Relaxed structures from a DFT study of the perfect 60° dislocation in Ge (Fd-3m)

They can include metastable forms and reference structures, such as a clean host or a free molecule. Learned potentials proposed many of the starting structures, and made any amorphous part.

A clean dipole's atoms and cell (Ge288), relaxed in r2SCAN:
288
Lattice="19.0601 -19.8004 -1.0519 22.6745 19.8004 0.6253 0 0 8.0304" pbc="T T T"
Ge 24.895 -0.42 -0.174
Ge 27.126 0.466 -0.193
Ge 20.713 -16.921 0.045
Ge 16.177 -3.762 0.04
Ge 23.1 -3.72 -0.01
Ge 18.421 -2.886 -0.037
Ge 25.405 -2.861 0.006
Ge 16.185 -16.113 0.105
Ge 23.098 -16.083 0.056
Ge 23.273 -13.609 0.109
Ge 18.644 -12.792 0.127
Ge 18.693 -10.329 0.145
Ge 25.697 -10.311 0.146
Ge 21.001 -9.489 0.119
Ge 20.95 -7.022 0.085
Ge 16.341 -6.218 0.122
Ge 23.26 -6.19 0.081
Ge 16.341 -13.659 0.176
Ge 25.648 -12.811 0.151
Ge 14.143 -9.552 0.214
Ge 28.057 -9.477 0.209
Ge 14.1 -7.131 0.181
Ge 28.054 -6.944 0.157
Ge 30.412 -6.017 0.228
Ge 30.414 -3.452 0.169
Ge 11.801 -3.316 0.188
Ge 11.849 -10.321 0.382
Ge 32.98 -2.746 0.404
Ge 11.393 -0.965 0.374
Ge 9.534 -6.418 0.52
Ge 33.706 -0.333 0.51
Ge 7.222 -7.089 0.639
Ge 9.546 -4.034 0.616
Ge 40.551 -0.446 0.567
Ge 36.082 0.422 0.572
Ge 5.202 -2.875 0.792
Ge 36.544 2.861 0.788
Ge 34.523 7.074 0.94
Ge 5.664 -0.436 1.007
Ge 1.195 0.431 1.012
Ge 32.199 4.019 0.962
Ge 8.04 0.318 1.069
Ge 32.212 6.403 1.059
Ge 30.353 0.95 1.205
Ge 8.766 2.731 1.175
Ge 29.896 10.306 1.197
Ge 29.944 3.301 1.39
Ge 11.332 3.437 1.41
Ge 11.334 6.002 1.351
Ge 13.692 6.929 1.422
Ge 27.645 7.116 1.398
Ge 13.689 9.462 1.37
Ge 27.602 9.537 1.365
Ge 16.048 10.296 1.433
Ge 23.053 10.315 1.434
Ge 16.097 12.796 1.428
Ge 25.404 13.644 1.403
Ge 25.569 3.747 1.538
Ge 18.486 6.175 1.498
Ge 25.404 6.203 1.457
Ge 20.796 7.007 1.494
Ge 20.744 9.474 1.46
Ge 23.101 12.777 1.451
Ge 18.473 13.594 1.47
Ge 18.647 16.069 1.523
Ge 25.56 16.098 1.473
Ge 21.033 16.906 1.534
Ge 16.341 2.846 1.573
Ge 23.325 2.872 1.616
Ge 18.646 3.705 1.589
Ge 14.62 -0.481 1.772
Ge 21.469 -0.432 1.821
Ge 28.405 -0.304 1.843
Ge 16.851 0.405 1.754
Ge 23.742 0.425 1.826
Ge 19.601 -3.729 1.988
Ge 26.693 -3.654 2.049
Ge 15.021 -2.938 2.038
Ge 21.881 -2.884 1.973
Ge 17.27 -16.957 2.091
Ge 19.604 -16.08 2.064
Ge 19.781 -13.615 2.124
Ge 22.118 -12.777 2.118
Ge 22.172 -10.305 2.127
Ge 24.51 -9.482 2.143
Ge 17.488 -7.047 2.131
Ge 24.474 -6.998 2.101
Ge 19.77 -6.194 2.082
Ge 26.809 -6.145 2.139
Ge 29.032 -2.722 2.108
Ge 15.228 -12.805 2.191
Ge 15.264 -10.364 2.218
Ge 29.234 -10.361 2.237
Ge 17.546 -9.504 2.157
Ge 12.988 -6.456 2.244
Ge 12.913 -4.074 2.18
Ge 31.598 -6.921 2.261
Ge 10.696 -9.569 2.43
Ge 33.993 -6.149 2.378
Ge 34.122 -3.656 2.418
Ge 32.569 0.742 2.396
Ge 10.688 -7.17 2.488
Ge 36.575 -2.887 2.487
Ge 37.12 -0.452 2.573
Ge 39.487 0.401 2.594
Ge 6.124 -6.231 2.669
Ge 8.477 -3.091 2.661
Ge 6.193 -3.803 2.768
Ge 35.501 3.775 2.813
Ge 11.313 -0.902 2.93
Ge 33.199 3.065 2.91
Ge 35.6 6.208 2.918
Ge 2.283 -0.42 3.021
Ge 8.926 -0.702 3.084
Ge 4.674 0.423 3.06
Ge 5.172 2.866 3.115
Ge 31.069 7.135 3.118
Ge 7.622 3.624 3.184
Ge 7.754 6.123 3.22
Ge 31.047 9.538 3.176
Ge 10.148 6.897 3.333
Ge 28.81 6.313 3.388
Ge 24.193 9.485 3.435
Ge 12.51 10.34 3.356
Ge 26.461 10.374 3.365
Ge 26.496 12.802 3.396
Ge 12.714 2.751 3.477
Ge 15.062 3.653 3.544
Ge 28.907 3.884 3.513
Ge 14.942 6.141 3.452
Ge 21.967 6.18 3.51
Ge 17.278 6.989 3.492
Ge 24.248 7.028 3.462
Ge 17.24 9.473 3.452
Ge 19.578 10.294 3.468
Ge 19.631 12.767 3.476
Ge 21.97 13.604 3.47
Ge 22.151 16.07 3.531
Ge 24.493 16.937 3.51
Ge 19.86 2.87 3.621
Ge 26.717 2.935 3.568
Ge 22.139 3.718 3.601
Ge 13.269 0.327 3.674
Ge 18.007 -0.447 3.807
Ge 20.263 0.419 3.797
Ge 25.01 -0.406 3.859
Ge 27.271 0.524 3.854
Ge 16.188 -3.768 4.045
Ge 23.102 -3.712 4.003
Ge 18.43 -2.895 3.985
Ge 25.416 -2.86 4.023
Ge 20.712 -16.917 4.061
Ge 16.169 -16.113 4.105
Ge 23.095 -16.075 4.071
Ge 23.272 -13.604 4.124
Ge 18.642 -12.793 4.14
Ge 21.001 -9.487 4.131
Ge 20.951 -7.017 4.095
Ge 16.34 -6.225 4.142
Ge 23.263 -6.185 4.093
Ge 11.72 -3.101 4.057
Ge 16.334 -13.653 4.179
Ge 25.647 -12.807 4.164
Ge 18.691 -10.328 4.159
Ge 25.697 -10.309 4.16
Ge 28.056 -9.478 4.223
Ge 28.05 -6.946 4.171
Ge 30.407 -6.025 4.237
Ge 30.395 -3.465 4.175
Ge 14.148 -9.588 4.26
Ge 14.115 -7.176 4.252
Ge 11.847 -10.35 4.403
Ge 32.939 -2.762 4.408
Ge 33.527 -0.319 4.42
Ge 9.546 -6.365 4.522
Ge 35.977 0.432 4.539
Ge 7.234 -7.056 4.645
Ge 9.546 -3.967 4.608
Ge 40.563 -0.453 4.587
Ge 5.227 -2.877 4.824
Ge 36.518 2.862 4.786
Ge 1.183 0.438 5.022
Ge 32.2 3.952 5.001
Ge 34.511 7.042 4.964
Ge 5.769 -0.446 5.07
Ge 32.2 6.35 5.088
Ge 8.219 0.304 5.19
Ge 8.807 2.748 5.201
Ge 29.899 10.335 5.206
Ge 27.598 9.573 5.349
Ge 11.351 3.45 5.435
Ge 11.339 6.01 5.372
Ge 13.696 6.931 5.438
Ge 27.631 7.162 5.357
Ge 13.689 9.463 5.386
Ge 16.048 10.295 5.45
Ge 16.099 12.792 5.445
Ge 25.411 13.638 5.431
Ge 18.483 6.17 5.516
Ge 25.406 6.21 5.467
Ge 20.795 7.003 5.514
Ge 20.745 9.472 5.478
Ge 23.055 10.314 5.451
Ge 23.104 12.779 5.47
Ge 18.473 13.59 5.486
Ge 18.651 16.06 5.539
Ge 25.576 16.098 5.504
Ge 21.033 16.902 5.548
Ge 16.33 2.845 5.586
Ge 23.316 2.88 5.624
Ge 30.025 3.086 5.552
Ge 18.644 3.697 5.607
Ge 25.557 3.753 5.563
Ge 14.475 -0.538 5.755
Ge 21.483 -0.433 5.813
Ge 16.735 0.391 5.75
Ge 23.739 0.432 5.803
Ge 28.477 -0.341 5.936
Ge 19.607 -3.733 6.008
Ge 15.028 -2.95 6.041
Ge 21.885 -2.884 5.989
Ge 17.253 -16.952 6.099
Ge 19.594 -16.084 6.078
Ge 19.775 -13.618 6.139
Ge 22.114 -12.782 6.134
Ge 22.167 -10.309 6.141
Ge 17.498 -7.042 6.147
Ge 24.467 -7.003 6.117
Ge 19.779 -6.195 6.1
Ge 12.839 -3.898 6.097
Ge 26.684 -3.668 6.066
Ge 29.032 -2.765 6.133
Ge 15.25 -12.817 6.213
Ge 15.284 -10.389 6.245
Ge 17.553 -9.499 6.174
Ge 24.506 -9.488 6.158
Ge 12.936 -6.328 6.221
Ge 26.803 -6.156 6.157
Ge 29.236 -10.354 6.253
Ge 31.598 -6.912 6.277
Ge 10.698 -9.552 6.433
Ge 33.992 -6.138 6.389
Ge 34.124 -3.639 6.426
Ge 10.676 -7.15 6.491
Ge 36.574 -2.881 6.494
Ge 37.072 -0.438 6.549
Ge 32.82 0.688 6.525
Ge 39.463 0.405 6.588
Ge 6.146 -6.223 6.691
Ge 8.547 -3.08 6.699
Ge 30.433 0.888 6.679
Ge 6.245 -3.789 6.797
Ge 35.553 3.789 6.842
Ge 33.269 3.077 6.948
Ge 35.622 6.216 6.94
Ge 2.259 -0.415 7.015
Ge 4.626 0.438 7.037
Ge 5.171 2.873 7.122
Ge 31.058 7.155 7.122
Ge 9.177 -0.757 7.213
Ge 7.624 3.641 7.191
Ge 7.753 6.134 7.231
Ge 31.05 9.555 7.18
Ge 10.147 6.906 7.349
Ge 28.833 4.059 7.429
Ge 28.758 6.442 7.366
Ge 12.511 10.346 7.373
Ge 26.482 10.35 7.392
Ge 26.518 12.79 7.418
Ge 12.713 2.707 7.502
Ge 14.937 6.13 7.471
Ge 21.976 6.179 7.527
Ge 17.272 6.983 7.508
Ge 24.257 7.033 7.478
Ge 17.236 9.467 7.467
Ge 24.2 9.489 7.452
Ge 19.574 10.291 7.483
Ge 19.627 12.762 7.492
Ge 21.964 13.6 7.485
Ge 22.142 16.065 7.545
Ge 24.475 16.942 7.518
Ge 19.864 2.869 7.637
Ge 26.725 2.923 7.571
Ge 15.053 3.639 7.56
Ge 22.145 3.714 7.622
Ge 18.004 -0.44 7.784
Ge 13.341 0.289 7.766
Ge 20.277 0.417 7.789

A clean dipole's atoms and cell (Ge288), relaxed in r2SCAN:
288
Lattice="19.0503 -19.7806 -0.896 22.6664 19.7806 0.7104 0 0 8.0304" pbc="T T T"
Ge 17.989 -0.432 -0.081
Ge 24.936 -0.406 -0.072
Ge 27.18 0.504 -0.089
Ge 23.088 -3.703 0.146
Ge 18.412 -2.877 0.13
Ge 20.696 -16.895 0.199
Ge 23.079 -16.057 0.202
Ge 20.935 -7.004 0.246
Ge 23.247 -6.174 0.244
Ge 16.167 -3.752 0.203
Ge 25.399 -2.848 0.164
Ge 16.149 -16.084 0.253
Ge 16.316 -13.626 0.323
Ge 23.256 -13.585 0.264
Ge 18.624 -12.774 0.278
Ge 25.631 -12.79 0.305
Ge 18.674 -10.31 0.301
Ge 25.681 -10.292 0.312
Ge 20.984 -9.472 0.277
Ge 28.036 -6.929 0.34
Ge 16.325 -6.206 0.285
Ge 14.125 -9.527 0.389
Ge 28.039 -9.46 0.393
Ge 14.079 -7.105 0.402
Ge 30.39 -5.996 0.428
Ge 30.387 -3.432 0.365
Ge 11.739 -3.125 0.442
Ge 11.837 -10.322 0.487
Ge 11.175 -0.764 0.475
Ge 9.528 -6.402 0.573
Ge 9.533 -4.023 0.645
Ge 7.211 -7.055 0.68
Ge 32.937 -2.719 0.659
Ge 5.213 -2.862 0.803
Ge 40.532 -0.438 0.826
Ge 36.005 0.433 0.848
Ge 8.131 0.288 0.857
Ge 5.709 -0.433 0.973
Ge 33.583 -0.288 0.963
Ge 1.182 0.438 0.995
Ge 36.501 2.862 1.018
Ge 34.503 7.054 1.141
Ge 8.777 2.719 1.163
Ge 32.181 4.023 1.176
Ge 32.186 6.402 1.248
Ge 30.539 0.764 1.348
Ge 29.876 10.322 1.334
Ge 29.974 3.125 1.379
Ge 11.323 5.996 1.394
Ge 27.635 7.105 1.419
Ge 13.674 9.46 1.428
Ge 27.589 9.527 1.432
Ge 11.327 3.432 1.457
Ge 25.389 6.206 1.536
Ge 13.677 6.929 1.481
Ge 20.729 9.472 1.544
Ge 16.033 10.292 1.509
Ge 23.039 10.31 1.521
Ge 16.083 12.79 1.516
Ge 23.09 12.774 1.544
Ge 25.398 13.626 1.499
Ge 25.547 3.752 1.618
Ge 18.466 6.174 1.578
Ge 20.778 7.003 1.576
Ge 18.458 13.585 1.557
Ge 18.635 16.057 1.619
Ge 25.564 16.083 1.569
Ge 21.018 16.895 1.623
Ge 16.315 2.848 1.657
Ge 23.302 2.877 1.692
Ge 18.625 3.703 1.676
Ge 14.534 -0.505 1.911
Ge 21.458 -0.424 1.93
Ge 16.778 0.405 1.894
Ge 23.724 0.432 1.902
Ge 28.433 -0.283 1.962
Ge 21.871 -2.875 2.126
Ge 17.238 -16.924 2.245
Ge 19.577 -16.062 2.215
Ge 19.758 -6.183 2.246
Ge 19.588 -3.718 2.153
Ge 26.679 -3.646 2.217
Ge 15.011 -2.928 2.203
Ge 19.761 -13.596 2.278
Ge 15.208 -12.79 2.344
Ge 22.098 -12.761 2.272
Ge 22.153 -10.289 2.288
Ge 17.529 -9.489 2.313
Ge 24.491 -9.468 2.307
Ge 17.475 -7.031 2.292
Ge 24.457 -6.985 2.268
Ge 26.791 -6.136 2.319
Ge 29.01 -2.705 2.295
Ge 15.246 -10.348 2.383
Ge 29.216 -10.343 2.427
Ge 12.936 -6.331 2.426
Ge 12.841 -3.919 2.425
Ge 10.689 -9.553 2.516
Ge 31.576 -6.897 2.471
Ge 10.668 -7.156 2.558
Ge 33.968 -6.126 2.619
Ge 6.137 -6.188 2.709
Ge 34.095 -3.629 2.673
Ge 8.554 -3.077 2.682
Ge 36.548 -2.872 2.735
Ge 6.242 -3.752 2.787
Ge 9.27 -0.724 2.814
Ge 37.074 -0.435 2.844
Ge 39.45 0.411 2.844
Ge 2.264 -0.412 2.992
Ge 4.64 0.435 2.993
Ge 32.442 0.724 3.023
Ge 35.471 3.752 3.05
Ge 5.166 2.872 3.102
Ge 35.576 6.188 3.127
Ge 33.159 3.077 3.155
Ge 7.619 3.629 3.164
Ge 7.746 6.126 3.217
Ge 31.046 7.156 3.279
Ge 31.025 9.553 3.321
Ge 28.873 3.918 3.411
Ge 28.778 6.331 3.41
Ge 10.138 6.897 3.366
Ge 12.498 10.343 3.41
Ge 12.703 2.705 3.542
Ge 14.922 6.135 3.518
Ge 24.239 7.031 3.544
Ge 17.222 9.468 3.529
Ge 24.185 9.489 3.523
Ge 19.561 10.289 3.549
Ge 26.467 10.348 3.453
Ge 26.506 12.789 3.492
Ge 26.703 2.928 3.633
Ge 15.035 3.646 3.62
Ge 21.955 6.182 3.591
Ge 17.257 6.985 3.568
Ge 19.615 12.761 3.564
Ge 21.953 13.596 3.558
Ge 22.136 16.062 3.621
Ge 24.476 16.924 3.591
Ge 19.843 2.874 3.71
Ge 22.125 3.718 3.683
Ge 17.99 -0.432 3.934
Ge 24.936 -0.406 3.943
Ge 13.28 0.283 3.875
Ge 20.255 0.424 3.906
Ge 27.18 0.505 3.926
Ge 18.412 -2.877 4.145
Ge 20.696 -16.895 4.214
Ge 23.079 -16.057 4.217
Ge 16.167 -3.752 4.218
Ge 23.088 -3.703 4.161
Ge 25.399 -2.848 4.18
Ge 16.149 -16.084 4.268
Ge 16.316 -13.626 4.338
Ge 23.256 -13.585 4.279
Ge 18.624 -12.774 4.293
Ge 25.631 -12.79 4.32
Ge 18.674 -10.31 4.316
Ge 25.681 -10.292 4.327
Ge 20.984 -9.472 4.292
Ge 20.935 -7.004 4.261
Ge 16.325 -6.206 4.301
Ge 23.247 -6.174 4.259
Ge 14.125 -9.527 4.405
Ge 28.039 -9.46 4.408
Ge 14.079 -7.105 4.417
Ge 28.037 -6.929 4.355
Ge 30.39 -5.996 4.443
Ge 30.387 -3.432 4.38
Ge 11.837 -10.322 4.503
Ge 11.739 -3.126 4.457
Ge 11.174 -0.764 4.487
Ge 9.528 -6.403 4.588
Ge 7.211 -7.055 4.695
Ge 9.533 -4.023 4.66
Ge 32.937 -2.719 4.674
Ge 5.213 -2.862 4.819
Ge 40.532 -0.438 4.841
Ge 8.13 0.288 4.874
Ge 36.005 0.433 4.863
Ge 5.709 -0.433 4.988
Ge 33.583 -0.289 4.978
Ge 1.182 0.438 5.01
Ge 36.501 2.861 5.033
Ge 8.777 2.719 5.178
Ge 32.181 4.023 5.192
Ge 34.503 7.054 5.156
Ge 32.186 6.402 5.263
Ge 29.876 10.322 5.349
Ge 30.539 0.764 5.363
Ge 29.974 3.125 5.394
Ge 11.323 5.996 5.409
Ge 27.635 7.105 5.434
Ge 13.674 9.46 5.444
Ge 27.589 9.527 5.447
Ge 11.327 3.432 5.472
Ge 13.677 6.929 5.496
Ge 16.033 10.292 5.525
Ge 23.039 10.31 5.536
Ge 16.083 12.79 5.532
Ge 25.398 13.626 5.514
Ge 25.547 3.752 5.633
Ge 18.466 6.174 5.593
Ge 25.389 6.206 5.551
Ge 20.778 7.003 5.591
Ge 20.729 9.472 5.559
Ge 23.09 12.774 5.559
Ge 18.458 13.585 5.572
Ge 18.634 16.057 5.634
Ge 25.564 16.083 5.584
Ge 21.018 16.895 5.638
Ge 16.315 2.848 5.672
Ge 23.302 2.877 5.707
Ge 18.625 3.703 5.691
Ge 14.534 -0.505 5.926
Ge 21.458 -0.424 5.945
Ge 16.778 0.405 5.909
Ge 23.724 0.432 5.917
Ge 28.433 -0.283 5.977
Ge 21.871 -2.875 6.141
Ge 19.577 -16.062 6.23
Ge 19.588 -3.718 6.168
Ge 26.679 -3.646 6.232
Ge 15.011 -2.928 6.219
Ge 17.238 -16.924 6.26
Ge 19.761 -13.596 6.293
Ge 22.098 -12.761 6.287
Ge 22.153 -10.289 6.303
Ge 17.529 -9.489 6.328
Ge 24.491 -9.468 6.323
Ge 17.475 -7.031 6.307
Ge 24.457 -6.985 6.283
Ge 19.758 -6.183 6.261
Ge 26.791 -6.136 6.334
Ge 29.01 -2.705 6.31
Ge 15.208 -12.79 6.359
Ge 15.246 -10.348 6.399
Ge 29.216 -10.343 6.442
Ge 12.936 -6.331 6.442
Ge 12.841 -3.918 6.44
Ge 10.689 -9.553 6.531
Ge 31.576 -6.897 6.486
Ge 10.668 -7.156 6.573
Ge 33.968 -6.126 6.634
Ge 6.137 -6.188 6.725
Ge 34.095 -3.629 6.688
Ge 8.555 -3.077 6.697
Ge 36.548 -2.872 6.75
Ge 6.242 -3.752 6.802
Ge 9.273 -0.725 6.828
Ge 37.074 -0.435 6.859
Ge 39.45 0.411 6.859
Ge 2.264 -0.412 7.007
Ge 4.64 0.435 7.008
Ge 32.443 0.724 7.038
Ge 5.166 2.872 7.117
Ge 35.471 3.752 7.065
Ge 35.576 6.188 7.142
Ge 33.159 3.077 7.17
Ge 7.619 3.629 7.179
Ge 7.745 6.126 7.232
Ge 31.046 7.156 7.294
Ge 31.025 9.553 7.336
Ge 28.873 3.918 7.426
Ge 28.778 6.331 7.425
Ge 10.138 6.897 7.381
Ge 12.498 10.343 7.425
Ge 14.922 6.135 7.533
Ge 17.222 9.468 7.544
Ge 24.185 9.489 7.539
Ge 26.467 10.348 7.468
Ge 26.506 12.79 7.507
Ge 12.703 2.705 7.557
Ge 26.703 2.928 7.648
Ge 15.035 3.646 7.635
Ge 21.955 6.182 7.606
Ge 17.257 6.985 7.583
Ge 24.239 7.031 7.56
Ge 19.561 10.289 7.564
Ge 19.615 12.761 7.579
Ge 21.953 13.596 7.574
Ge 22.136 16.062 7.636
Ge 24.476 16.924 7.606
Ge 19.843 2.874 7.725
Ge 22.125 3.718 7.698
Ge 13.281 0.283 7.89
Ge 20.255 0.424 7.921

A clean dipole's atoms and cell (Ge288), relaxed in r2SCAN:
288
Lattice="18.5893 -19.6611 -1.2649 23.2628 19.6611 0.581 0 0 8.0304" pbc="T T T"
Ge 16.961 -2.025 -0.34
Ge 19.257 -1.211 -0.318
Ge 26.08 1.207 -0.313
Ge 18.895 -18.451 -0.204
Ge 21.855 -5.351 -0.155
Ge 23.897 -2.088 -0.245
Ge 26.171 -1.249 -0.219
Ge 28.372 2.075 -0.239
Ge 21.748 -15.219 -0.118
Ge 24.173 -14.483 -0.097
Ge 17.196 -14.229 -0.074
Ge 24.284 -11.99 -0.068
Ge 19.615 -11.033 -0.064
Ge 19.611 -8.579 -0.074
Ge 21.943 -7.817 -0.095
Ge 14.91 -5.274 -0.067
Ge 28.984 -5.254 -0.072
Ge 17.197 -4.467 -0.147
Ge 24.173 -4.55 -0.146
Ge 30.83 -1.84 -0.106
Ge 32.463 0.011 -0.148
Ge 14.87 -14.953 -0.002
Ge 17.284 -11.789 -0.016
Ge 26.664 -11.195 -0.01
Ge 26.674 -8.68 -0.049
Ge 29.012 -7.76 -0.012
Ge 14.987 -7.709 0.006
Ge 31.346 -4.288 -0.008
Ge 12.69 -10.89 0.141
Ge 12.673 -8.446 0.186
Ge 34.778 -0.729 0.214
Ge 10.33 -4.245 0.279
Ge 39.148 -1.994 0.252
Ge 35.472 1.582 0.428
Ge 37.791 2.303 0.398
Ge 8.166 -7.902 0.452
Ge 8.244 -5.5 0.549
Ge 33.606 5.505 0.772
Ge 4.057 -2.299 0.925
Ge 6.377 -1.577 0.894
Ge 33.683 7.906 0.87
Ge 31.519 4.25 1.043
Ge 7.07 0.734 1.108
Ge 2.699 1.996 1.07
Ge 29.176 8.45 1.135
Ge 29.158 10.894 1.181
Ge 10.502 4.289 1.333
Ge 26.862 7.712 1.315
Ge 12.836 7.761 1.335
Ge 15.185 11.196 1.334
Ge 24.564 11.792 1.338
Ge 26.979 14.957 1.324
Ge 11.02 1.841 1.431
Ge 12.865 5.255 1.396
Ge 26.94 5.277 1.389
Ge 19.907 7.818 1.417
Ge 22.238 8.582 1.396
Ge 15.175 8.681 1.372
Ge 22.233 11.036 1.387
Ge 17.564 11.991 1.391
Ge 24.652 14.232 1.396
Ge 17.675 14.485 1.42
Ge 20.099 15.22 1.441
Ge 9.385 -0.008 1.472
Ge 15.679 1.251 1.542
Ge 24.653 4.469 1.469
Ge 17.677 4.551 1.469
Ge 19.995 5.353 1.478
Ge 22.951 18.453 1.527
Ge 13.477 -2.073 1.562
Ge 15.77 -1.206 1.635
Ge 22.594 1.213 1.64
Ge 17.953 2.09 1.568
Ge 20.434 -2.053 1.715
Ge 22.725 -1.248 1.739
Ge 24.889 2.027 1.662
Ge 17.848 -17.566 1.812
Ge 20.672 -4.508 1.839
Ge 27.325 -2.078 1.811
Ge 29.56 1.266 1.823
Ge 32.073 1.581 1.779
Ge 18.26 -15.124 1.917
Ge 20.626 -14.356 1.897
Ge 20.749 -11.892 1.937
Ge 23.112 -11.143 1.936
Ge 23.115 -8.665 1.919
Ge 25.458 -7.868 1.944
Ge 18.453 -7.743 1.935
Ge 25.38 -5.389 1.88
Ge 18.366 -5.293 1.869
Ge 13.739 -4.484 1.939
Ge 27.701 -4.516 1.911
Ge 29.567 -1.198 1.881
Ge 13.786 -14.113 2.033
Ge 16.156 -10.953 2.006
Ge 30.229 -8.566 2.014
Ge 16.141 -8.519 2.004
Ge 32.63 -5.059 2.03
Ge 13.836 -11.685 2.12
Ge 32.582 -7.61 2.06
Ge 11.515 -7.641 2.224
Ge 35.111 -4.29 2.161
Ge 35.638 -1.824 2.223
Ge 11.433 -5.17 2.257
Ge 38.085 -1.111 2.264
Ge 9.299 -8.626 2.425
Ge 38.739 1.316 2.392
Ge 34.395 2.445 2.449
Ge 7.096 -4.8 2.595
Ge 34.754 4.805 2.741
Ge 7.453 -2.439 2.888
Ge 3.108 -1.313 2.946
Ge 32.55 8.631 2.911
Ge 3.761 1.114 3.074
Ge 6.207 1.825 3.114
Ge 30.416 5.174 3.079
Ge 30.334 7.645 3.113
Ge 6.736 4.291 3.177
Ge 28.012 11.689 3.216
Ge 9.218 5.058 3.309
Ge 9.266 7.609 3.279
Ge 25.708 8.522 3.333
Ge 11.62 8.565 3.325
Ge 25.693 10.956 3.331
Ge 28.063 14.117 3.304
Ge 14.149 4.516 3.428
Ge 28.111 4.486 3.398
Ge 23.396 7.745 3.403
Ge 16.391 7.869 3.394
Ge 18.734 8.667 3.418
Ge 18.736 11.145 3.402
Ge 21.099 11.894 3.4
Ge 21.221 14.359 3.441
Ge 23.587 15.126 3.42
Ge 12.289 -1.265 3.515
Ge 12.282 1.199 3.459
Ge 14.525 2.078 3.527
Ge 21.178 4.51 3.498
Ge 23.484 5.296 3.468
Ge 16.469 5.39 3.458
Ge 23.999 17.569 3.525
Ge 9.775 -1.579 3.56
Ge 19.125 1.25 3.598
Ge 21.416 2.055 3.623
Ge 16.961 -2.025 3.676
Ge 19.257 -1.211 3.697
Ge 26.08 1.207 3.702
Ge 18.895 -18.451 3.811
Ge 23.897 -2.088 3.77
Ge 26.171 -1.249 3.796
Ge 28.372 2.075 3.777
Ge 21.748 -15.219 3.897
Ge 24.173 -14.483 3.918
Ge 17.196 -14.229 3.941
Ge 24.284 -11.99 3.947
Ge 19.611 -8.579 3.941
Ge 21.943 -7.817 3.92
Ge 21.855 -5.351 3.86
Ge 14.91 -5.274 3.948
Ge 28.984 -5.254 3.943
Ge 17.197 -4.467 3.869
Ge 24.173 -4.55 3.869
Ge 30.83 -1.84 3.909
Ge 32.463 0.011 3.867
Ge 14.87 -14.953 4.013
Ge 17.284 -11.789 3.999
Ge 26.664 -11.195 4.005
Ge 19.615 -11.033 3.951
Ge 26.674 -8.68 3.967
Ge 29.012 -7.76 4.003
Ge 14.987 -7.709 4.022
Ge 31.346 -4.288 4.007
Ge 12.69 -10.89 4.156
Ge 12.673 -8.446 4.201
Ge 34.778 -0.729 4.229
Ge 10.33 -4.246 4.294
Ge 39.148 -1.994 4.267
Ge 35.472 1.581 4.443
Ge 37.791 2.303 4.413
Ge 8.166 -7.902 4.467
Ge 8.243 -5.5 4.564
Ge 33.606 5.505 4.787
Ge 4.057 -2.299 4.94
Ge 6.377 -1.577 4.909
Ge 33.683 7.906 4.885
Ge 7.07 0.734 5.123
Ge 2.699 1.996 5.086
Ge 31.519 4.25 5.058
Ge 29.176 8.45 5.151
Ge 29.158 10.894 5.196
Ge 10.502 4.288 5.348
Ge 26.862 7.712 5.331
Ge 15.185 11.196 5.349
Ge 26.979 14.957 5.339
Ge 11.02 1.841 5.446
Ge 12.865 5.255 5.411
Ge 26.94 5.277 5.404
Ge 12.836 7.761 5.351
Ge 19.907 7.818 5.432
Ge 22.238 8.582 5.411
Ge 15.175 8.681 5.387
Ge 22.233 11.036 5.402
Ge 24.564 11.792 5.353
Ge 17.564 11.991 5.406
Ge 24.652 14.232 5.411
Ge 17.675 14.485 5.436
Ge 9.385 -0.008 5.487
Ge 24.653 4.469 5.484
Ge 17.677 4.551 5.485
Ge 19.995 5.353 5.493
Ge 20.099 15.22 5.456
Ge 22.951 18.453 5.542
Ge 13.477 -2.073 5.577
Ge 15.679 1.251 5.557
Ge 17.953 2.09 5.583
Ge 20.434 -2.053 5.73
Ge 15.77 -1.206 5.65
Ge 22.594 1.213 5.655
Ge 24.889 2.027 5.677
Ge 17.848 -17.566 5.827
Ge 27.325 -2.078 5.826
Ge 22.725 -1.248 5.755
Ge 29.56 1.266 5.839
Ge 32.074 1.581 5.794
Ge 18.26 -15.124 5.932
Ge 20.626 -14.356 5.912
Ge 23.115 -8.665 5.934
Ge 18.453 -7.743 5.95
Ge 25.38 -5.389 5.895
Ge 18.366 -5.293 5.884
Ge 20.672 -4.508 5.855
Ge 27.701 -4.516 5.926
Ge 29.567 -1.198 5.896
Ge 13.786 -14.113 6.048
Ge 20.749 -11.892 5.952
Ge 23.112 -11.143 5.952
Ge 16.156 -10.953 6.022
Ge 30.229 -8.566 6.029
Ge 16.141 -8.519 6.019
Ge 25.458 -7.868 5.959
Ge 32.63 -5.059 6.045
Ge 13.739 -4.484 5.954
Ge 13.836 -11.685 6.136
Ge 32.582 -7.61 6.075
Ge 11.515 -7.641 6.239
Ge 35.111 -4.29 6.176
Ge 35.638 -1.824 6.238
Ge 11.433 -5.17 6.273
Ge 38.085 -1.111 6.279
Ge 9.299 -8.626 6.44
Ge 38.739 1.316 6.407
Ge 34.395 2.444 6.464
Ge 7.096 -4.8 6.61
Ge 34.754 4.805 6.756
Ge 7.454 -2.44 6.903
Ge 32.55 8.631 6.926
Ge 3.108 -1.313 6.962
Ge 3.761 1.114 7.089
Ge 6.207 1.826 7.13
Ge 30.416 5.174 7.095
Ge 30.334 7.645 7.128
Ge 6.736 4.291 7.192
Ge 28.012 11.689 7.232
Ge 9.218 5.058 7.325
Ge 9.266 7.609 7.294
Ge 25.708 8.522 7.348
Ge 11.62 8.565 7.34
Ge 25.693 10.956 7.346
Ge 28.063 14.117 7.319
Ge 14.149 4.516 7.443
Ge 28.111 4.486 7.413
Ge 23.396 7.745 7.418
Ge 16.391 7.869 7.41
Ge 18.734 8.667 7.434
Ge 18.736 11.145 7.417
Ge 21.099 11.894 7.416
Ge 23.587 15.126 7.435
Ge 12.289 -1.265 7.53
Ge 12.282 1.199 7.475
Ge 14.525 2.078 7.542
Ge 21.178 4.51 7.514
Ge 23.484 5.296 7.484
Ge 16.469 5.39 7.473
Ge 21.221 14.359 7.456
Ge 23.999 17.569 7.54
Ge 9.775 -1.579 7.575
Ge 19.125 1.25 7.613
Ge 21.416 2.055 7.638
